Relaxed point defects in Hf6Al2N (Fm-3m)

Each is one defect in a periodic cell, named by the atoms that it adds and removes. Nearby atoms may have rearranged, and its site needn't be the most stable one. Unless it was free, the lattice is the bulk crystal's, which may come from another functional.

Nb in place of one Hf atom (Al12Hf35N6Nb), relaxed in r2SCAN:
54
Lattice="8.7396 4.3698 -4.3698 4.3698 -8.7396 -4.3698 -8.7396 4.3698 -4.3698" pbc="T T T"
Hf 4.411 0.001 -10.892
Al 2.19 2.179 -10.93
Hf 2.234 -0.005 -8.754
Hf -0.037 -2.246 -8.74
Hf 8.73 -2.231 -8.744
Hf 4.382 -2.138 -8.745
Hf -2.226 0.014 -8.737
N 0.008 -0.013 -8.74
Hf 6.515 0.005 -8.723
Hf 4.378 2.14 -8.742
Hf -0.005 2.225 -8.74
Hf 2.145 4.353 -8.744
Hf 0.041 6.522 -8.74
Hf -0.04 -4.37 -6.616
Hf 8.735 -4.374 -6.6
Al -2.194 -2.187 -6.557
Al 2.179 -2.193 -6.563
Al 6.553 -2.181 -6.55
Hf -4.363 0 -6.602
Hf 4.364 0 -6.595
Al 2.183 2.181 -6.558
Hf 0.012 4.375 -6.602
Al -2.185 6.552 -6.552
Al 2.175 6.561 -6.561
Hf 4.377 -4.377 -6.509
Hf -0.009 -0.003 -6.512
Hf 8.748 0.003 -6.51
Al -2.191 2.193 -6.547
Al 6.56 2.19 -6.549
Hf -4.407 4.37 -6.494
Hf 4.36 4.375 -6.509
Hf 4.407 -6.523 -4.371
N 0.006 -4.368 -4.381
Hf 2.23 -4.388 -4.378
Hf 4.361 -2.228 -4.367
Hf 0.007 -2.138 -4.37
N -4.364 0.011 -4.372
Hf -2.14 0.008 -4.352
Hf 2.144 -0.003 -4.384
N 4.377 0 -4.357
Hf 6.604 0.014 -4.365
Hf 0.007 2.139 -4.363
Hf -4.41 2.246 -4.37
Hf 4.365 2.231 -4.365
Nb -6.494 4.371 -4.371
Hf -2.241 4.369 -4.369
N -0.015 4.37 -4.37
Hf 2.221 4.369 -4.369
Hf 6.51 4.371 -4.371
N 8.735 4.369 -4.369
Al 2.176 -2.183 -2.183
Hf 0.037 0.002 -2.216
Al -2.187 2.187 -2.187
Al 2.176 2.179 -2.179

Nb in place of one Al atom (Al11Hf36N6Nb), relaxed in r2SCAN:
54
Lattice="8.7396 4.3698 -4.3698 4.3698 -8.7396 -4.3698 -8.7396 4.3698 -4.3698" pbc="T T T"
Hf 4.385 0.01 -10.89
Al 2.18 2.187 -10.921
Hf -2.147 -4.353 -8.733
Hf 2.148 -4.362 -8.724
N 4.378 -4.367 -8.741
Hf 6.602 -4.358 -8.721
Hf 10.88 -4.364 -8.741
Hf 0.004 -2.216 -8.732
Hf 8.742 -2.232 -8.744
Hf 4.377 -2.141 -8.747
Hf -2.215 0 -8.734
N 0.013 0.014 -8.748
Hf 2.24 0.003 -8.739
Hf 6.525 0.004 -8.738
N 8.753 -0.007 -8.728
Hf 0.007 2.239 -8.718
Hf 4.384 2.156 -8.743
Hf 2.14 4.376 -8.741
N 4.366 4.382 -8.726
Hf 0.003 6.506 -8.733
Hf 0.001 -4.353 -6.585
Hf 8.746 -4.387 -6.604
Nb -2.176 -2.179 -6.556
Al 2.21 -2.182 -6.555
Al 6.57 -2.185 -6.55
Hf -4.355 -0.002 -6.585
Hf 4.376 0.009 -6.595
Al -2.182 2.203 -6.552
Al 2.187 2.198 -6.551
Hf -0.01 4.378 -6.596
Al 2.188 6.548 -6.55
Al -2.182 6.556 -6.565
Al 2.185 -6.558 -6.55
Hf 4.378 -4.379 -6.511
Hf 0.002 -0.005 -6.52
Hf 8.742 0.009 -6.503
Al 6.557 2.185 -6.543
Hf -4.379 4.378 -6.513
Hf 4.373 4.368 -6.501
Hf 4.386 -6.519 -4.362
Hf 2.24 -4.367 -4.369
Hf -0.001 -2.151 -4.383
Hf 4.377 -2.225 -4.357
Hf -2.148 -0.002 -4.381
Hf 2.148 -0.014 -4.376
N 4.378 0.005 -4.37
Hf 6.601 -0.014 -4.377
Hf -0.008 2.147 -4.374
Hf -4.364 2.238 -4.368
Hf 4.36 2.23 -4.373
N 8.736 4.361 -4.378
Al 2.184 -2.186 -2.178
Hf 0.007 0.003 -2.234
Al 2.189 2.187 -2.198

Nb in place of one N atom (Al12Hf36N5Nb), relaxed in r2SCAN:
54
Lattice="8.7396 4.3698 -4.3698 4.3698 -8.7396 -4.3698 -8.7396 4.3698 -4.3698" pbc="T T T"
Al 2.175 -2.16 -10.908
Al 2.056 2.222 -10.894
Hf 4.079 -0.011 -10.768
Hf -0.116 -2.268 -8.782
Hf 8.676 -2.224 -8.766
N 8.656 0.005 -8.806
Hf 6.431 0.053 -8.79
Hf 2.077 4.435 -8.77
Hf 6.545 -4.371 -8.723
Hf 10.852 -4.351 -8.736
Hf 4.347 -2.146 -8.714
N -0.07 -0.05 -8.733
Hf -2.283 -0.044 -8.708
Hf 2.137 -0.041 -8.668
Hf -0.014 2.206 -8.736
Hf 4.257 2.166 -8.697
N 4.316 4.336 -8.706
Hf 0.005 6.614 -8.743
Hf 2.141 -4.279 -8.624
Nb -2.832 -3.723 -8.114
Hf -3.956 4.376 -6.702
Hf -0.155 -4.365 -6.643
Hf 8.691 -4.376 -6.6
Al 6.517 -2.2 -6.573
Hf 4.343 0.005 -6.617
Hf 8.647 -0.037 -6.563
Hf -4.463 0.069 -6.571
Al -2.113 2.129 -6.58
Hf -0.029 4.386 -6.607
Al 2.116 6.617 -6.625
Al 2.188 -6.535 -6.507
Hf 4.385 -4.328 -6.52
Al 2.115 -2.165 -6.549
Hf 0.008 0.045 -6.496
Al 2.133 2.189 -6.531
Al 6.515 2.193 -6.545
Hf 4.308 4.339 -6.487
Al -2.188 -1.933 -6.343
Hf -5.893 3.694 -5.038
Hf 2.131 -4.331 -4.473
Hf 4.106 -6.376 -4.361
Hf 4.358 -2.24 -4.392
Hf -0.083 -2.132 -4.37
N 4.35 0.005 -4.442
Hf 6.637 0.018 -4.439
Hf 4.334 2.228 -4.369
N -0.051 4.351 -4.387
Hf 2.125 -0.057 -4.318
Hf -2.122 -0.016 -4.29
Hf -3.982 2.057 -4.286
Hf 0.009 2.123 -4.314
Al 2.005 -2.435 -2.454
Hf 0.04 -0.007 -2.098
Al 2.142 2.108 -2.129
